Relaxed structures: P2/c InNbO4(010) on P63mc AlN(11-20)

1 cell of InNbO4(010) on 1 of AlN(11-20), with [100] along [0001]; the film is strained by +4.8% and +2.2% in the plane and −3.0% along its normal. The learned potential PET-MAD placed the film on the substrate, for up to three pairs of terminations. DFT then relaxed up to 6 Å on each side of the interface, with the rest of the substrate held and the rest of the film rigid, and the same atoms of each slab alone.

The strained slab of P2/c InNbO4(010) alone (8 In, 8 Nb and 32 O atoms), relaxed in r2SCAN+rVV10:
48
Lattice="4.9718 0 0 0 5.3721 0 0 0 34.56" pbc="T T F"
O 3.817 0.234 6.754
O 1.43 3.582 6.755
In 0.137 1.905 7.306
Nb 2.623 4.594 7.775
O 1.559 0.837 8.295
O 3.694 2.983 8.293
O 3.686 0.279 9.472
O 1.575 3.549 9.473
Nb 2.631 1.912 9.906
In 0.144 4.601 10.651
O 1.336 1.102 11.01
O 3.925 2.725 11.009
O 1.338 3.792 12.349
O 3.925 0.036 12.351
In 0.145 1.914 12.681
Nb 2.63 4.599 13.472
O 1.591 0.903 13.873
O 3.671 2.928 13.871
O 3.671 0.241 15.08
O 1.589 3.587 15.078
Nb 2.629 1.913 15.478
In 0.143 4.599 16.27
O 1.338 1.105 16.602
O 3.926 2.721 16.599
O 3.925 0.036 17.96
O 1.338 3.792 17.958
In 0.145 1.914 18.29
Nb 2.63 4.599 19.081
O 1.591 0.903 19.482
O 3.671 2.928 19.48
O 3.671 0.241 20.689
O 1.589 3.587 20.687
Nb 2.629 1.913 21.087
In 0.143 4.599 21.879
O 1.338 1.105 22.211
O 3.926 2.721 22.208
O 1.333 3.787 23.547
O 3.929 0.039 23.551
In 0.145 1.914 23.912
Nb 2.631 4.596 24.642
O 1.579 0.866 25.085
O 3.683 2.967 25.081
O 3.681 0.291 26.279
O 1.565 3.526 26.274
Nb 2.614 1.904 26.795
In 0.132 4.584 27.243
O 1.418 0.89 27.808
O 3.816 2.917 27.808
